Relaxed surfaces of BaSrTi2O6 (P4/mmm)

Miller indices refer to the conventional cell with roughly a = 4.0 Å, c = 8.0 Å. A slab's termination, or an adsorbate's site, needn't be the most stable one. Unless it was free, the lattice is the bulk crystal's, which may come from another functional.

A (101) slab (6 Ba, 36 O, 6 Sr and 12 Ti atoms), relaxed in r2SCAN with the first 24 atoms held:
60
Lattice="7.9027 0 0 0 8.8328 0 0 0 26.4018" pbc="T T F"
O 1.976 2.649 11.434
O 5.927 2.649 11.434
Ba 0 7.065 11.434
Ba 3.951 7.065 11.434
O 1.976 0.057 12.347
O 5.927 0.057 12.347
O 0 4.357 12.288
Ti 1.976 4.379 12.3
O 3.951 4.357 12.288
Ti 5.927 4.379 12.3
Sr 0 1.765 13.201
Sr 3.951 1.765 13.201
O 1.976 6.181 13.201
O 5.927 6.181 13.201
O 1.976 3.473 14.055
O 5.927 3.473 14.055
O 0 8.006 14.114
Ti 1.976 7.983 14.102
O 3.951 8.006 14.114
Ti 5.927 7.983 14.102
O 1.976 0.881 14.968
O 5.927 0.881 14.968
Ba 0 5.298 14.968
Ba 3.951 5.298 14.968
O 6.576 6.692 7.357
Ba 7.725 0.145 7.824
O 0.963 5.213 8.051
O 3.913 5.774 8.463
Ti 5.668 6.373 8.757
O 1.872 1.894 8.873
O 6.034 1.913 8.889
Ti 2.127 6.123 8.885
O 1.755 7.884 9.411
Sr 3.981 3.326 9.624
O 5.896 7.965 9.635
Sr 0.046 3.498 9.687
O 6.069 5.197 10.247
Ti 1.972 0.966 10.387
Ti 5.905 0.986 10.461
O 2.015 5.262 10.526
O 3.926 0.926 10.56
O 7.888 0.865 10.554
O 7.877 2.604 15.842
O 3.937 2.665 15.848
Ti 1.954 2.544 15.941
O 5.966 7.1 15.876
Ti 5.924 2.564 16.015
O 2.117 7.165 16.155
Sr 3.998 0.032 16.715
Sr 0.029 0.204 16.778
O 1.944 4.397 16.767
O 5.706 4.479 16.991
O 2.083 1.617 17.513
O 5.823 1.636 17.529
Ti 6.078 6.24 17.517
Ti 1.717 5.989 17.645
O 7.864 6.589 17.939
O 4.914 7.15 18.351
Ba 3.773 3.385 18.578
O 2.625 5.671 19.044
